Relaxed crystal structures

LiEu2RhN2 (Pmmm), relaxed in r2SCAN:
{"group": "Pmmm", "cell": {"a": 3.729, "b": 3.964, "c": 6.917}, "sites": [["Li", "1a", 0, 0, 0], ["Eu", "2t", 0.5, 0.5, 0.2494], ["Rh", "1c", 0, 0, 0.5], ["N", "1d", 0.5, 0, 0.5], ["N", "1e", 0, 0.5, 0]]}

LiEuN (P42/mmc), relaxed in r2SCAN:
{"group": "P4_2/mmc", "cell": {"a": 3.851, "c": 6.65}, "sites": [["Eu", "2e", 0, 0, 0.25], ["Li", "2b", 0.5, 0.5, 0], ["N", "2c", 0, 0.5, 0]]}

LiEu2Ir (Fm-3m), relaxed in r2SCAN:
{"group": "Fm-3m", "cell": {"a": 7.153}, "sites": [["Ir", "4a", 0, 0, 0], ["Li", "4b", 0.5, 0.5, 0.5], ["Eu", "8c", 0.25, 0.25, 0.25]]}

LiEu2N (R-3m), relaxed in r2SCAN:
{"group": "R-3m", "cell": {"a": 3.588, "c": 27.239}, "sites": [["N", "3a", 0, 0, 0], ["Li", "3b", 0, 0, 0.5], ["Eu", "6c", 0, 0, 0.2822]]}

LiEu2N (P-3m1), relaxed in r2SCAN:
{"group": "P-3m1", "cell": {"a": 3.606, "c": 17.563}, "sites": [["Eu", "2d", "1/3", "2/3", 0.1027], ["N", "2c", 0, 0, 0.1816], ["Eu", "2d", "2/3", "1/3", 0.2604], ["Li", "2d", "1/3", "2/3", 0.4348]]}

LiEu4InN2 (P-6m2), relaxed in r2SCAN:
{"group": "P-6m2", "cell": {"a": 3.605, "c": 17.592}, "sites": [["Li", "1e", "2/3", "1/3", 0], ["Eu", "2h", "1/3", "2/3", 0.1797], ["N", "2g", 0, 0, 0.256], ["Eu", "2i", "2/3", "1/3", 0.3374], ["In", "1d", "1/3", "2/3", 0.5]]}

LiEu3N2 (P-3m1), relaxed in r2SCAN:
{"group": "P-3m1", "cell": {"a": 3.59, "c": 12.099}, "sites": [["Eu", "1a", 0, 0, 0], ["N", "2d", "1/3", "2/3", 0.1311], ["Eu", "2d", "2/3", "1/3", 0.2341], ["Li", "1b", 0, 0, 0.5]]}

LiEu3N2 (R-3m), relaxed in r2SCAN:
{"group": "R-3m", "cell": {"a": 3.59, "c": 36.17}, "sites": [["Eu", "3a", 0, 0, 0], ["N", "6c", 0, 0, 0.3772], ["Eu", "6c", 0, 0, 0.2551], ["Li", "3b", 0, 0, 0.5]]}

LiEu4MgN2 (R-3m), relaxed in r2SCAN:
{"group": "R-3m", "cell": {"a": 3.588, "c": 53.764}, "sites": [["Li", "3a", 0, 0, 0], ["Eu", "6c", 0, 0, 0.3922], ["N", "6c", 0, 0, 0.2491], ["Eu", "6c", 0, 0, 0.1106], ["Mg", "3b", 0, 0, 0.5]]}

LiEu3N2 (P-6m2), relaxed in r2SCAN:
{"group": "P-6m2", "cell": {"a": 3.569, "c": 12.156}, "sites": [["Eu", "1a", 0, 0, 0], ["N", "2h", "1/3", "2/3", 0.1351], ["Eu", "2i", "2/3", "1/3", 0.2352], ["Li", "1b", 0, 0, 0.5]]}
